Relaxed structures: In0.5625Al0.0625Ga0.375As/In0.5625Al0.1875Ga0.25P on InP(001)

Each layer is strained to the substrate's lattice, and an alloy is one quasirandom cell.

Bulk In0.5625Al0.1875Ga0.25P, strained in its (001) plane (3 Al, 4 Ga, 9 In and 16 P atoms), relaxed in r2SCAN+rVV10:
32
Lattice="8.3226 0 0 0 8.3226 0 0 0 10.9579" pbc="T T T"
In 4.217 0.019 0.663
In 8.265 0.019 0.659
Ga 4.219 4.142 0.653
In 8.27 4.142 0.653
P 2.194 4.159 1.934
P 6.13 4.059 2.084
P 2.079 8.322 2.052
P 6.242 0.106 2.206
In 2.122 2.119 3.472
Al 6.207 2.12 3.49
In 2.125 6.201 3.469
In 6.206 6.205 3.479
P 8.217 2.198 4.793
P 4.273 2.081 4.912
P 8.318 6.135 4.875
P 4.175 6.244 4.993
Al 4.206 0.012 6.206
In 8.264 0.02 6.189
Ga 4.206 4.15 6.193
Ga 8.271 4.151 6.174
P 2.076 4.149 7.345
P 2.184 0.007 7.444
P 6.24 4.161 7.534
P 6.123 8.319 7.638
In 2.116 2.114 8.847
Al 6.21 2.11 8.852
In 2.115 6.204 8.851
Ga 6.209 6.204 8.865
P 8.221 2.079 10.125
P 4.267 2.191 10.238
P 8.213 6.242 10.162
P 4.274 6.133 10.273

A superlattice of the two layers (6 Al, 24 As, 12 Ga, 30 In and 24 P atoms), relaxed in r2SCAN:
96
Lattice="8.3226 0 0 0 8.3226 0 0 0 34.164" pbc="T T T"
In 4.195 0.043 0.824
In 8.285 0.052 0.762
Al 4.196 4.124 0.758
In 8.291 4.127 0.76
As 2.181 4.131 2.136
As 2.062 0.015 2.304
As 6.146 4.074 2.252
As 6.259 0.098 2.417
In 2.092 2.137 3.798
Ga 6.233 2.147 3.765
In 2.093 6.173 3.755
In 6.233 6.188 3.795
As 4.277 2.18 5.238
As 8.211 2.19 5.221
As 0.012 6.135 5.331
As 4.152 6.142 5.35
In 4.198 0.034 6.726
In 8.284 0.034 6.729
Ga 4.199 4.125 6.727
Ga 8.288 4.127 6.722
As 2.081 4.055 8.032
As 6.246 4.158 8.142
As 2.09 0.105 8.227
As 6.23 8.317 8.335
Ga 2.094 2.137 9.561
Ga 6.233 2.129 9.577
In 2.1 6.186 9.58
Ga 6.233 6.187 9.586
As 0.005 2.106 10.883
As 4.161 2.202 10.945
As 8.218 6.233 10.992
As 4.276 6.128 11.057
In 4.194 0.038 12.436
In 8.277 0.045 12.49
Al 4.198 4.129 12.473
In 8.287 4.131 12.506
As 2.191 4.176 13.865
As 6.132 4.049 13.985
As 2.098 8.303 13.967
As 6.208 0.114 14.088
In 2.117 2.112 15.448
Ga 6.193 2.118 15.495
In 2.13 6.204 15.51
In 6.203 6.211 15.473
As 8.232 2.103 16.848
As 4.24 2.168 16.979
As 8.31 6.23 16.987
As 4.187 6.147 17.116
In 4.191 0.041 18.506
In 8.286 0.051 18.463
Ga 4.193 4.112 18.479
In 8.29 4.116 18.49
P 2.194 4.129 19.778
P 2.067 0.018 19.894
P 6.126 4.047 19.879
P 6.25 0.115 19.996
In 2.12 2.112 21.322
Al 6.206 2.117 21.289
In 2.123 6.199 21.268
In 6.206 6.207 21.256
P 8.205 2.197 22.595
P 4.284 2.078 22.715
P 8.311 6.132 22.655
P 4.18 6.244 22.774
Al 4.209 0.007 23.986
In 8.257 0.014 23.968
Ga 4.212 4.153 23.973
Ga 8.266 4.154 23.952
P 2.074 4.15 25.107
P 2.183 0.006 25.205
P 6.243 4.163 25.305
P 6.121 8.316 25.409
In 2.114 2.113 26.599
Al 6.212 2.11 26.606
In 2.112 6.203 26.602
Ga 6.211 6.202 26.619
P 8.221 2.073 27.872
P 8.212 6.248 27.905
P 4.267 2.2 27.976
P 4.275 6.126 28.007
In 4.218 0.015 29.323
Ga 4.223 4.147 29.349
In 8.269 4.146 29.331
In 8.258 0.015 29.364
P 2.185 4.172 30.605
P 2.098 8.31 30.713
P 6.144 4.065 30.767
P 6.213 0.1 30.88
In 2.125 2.113 32.1
Al 6.203 2.113 32.148
In 2.132 6.207 32.144
In 6.206 6.211 32.161
P 8.23 2.1 33.399
P 4.259 2.174 33.541
P 0.003 6.243 33.537
P 4.176 6.154 33.678
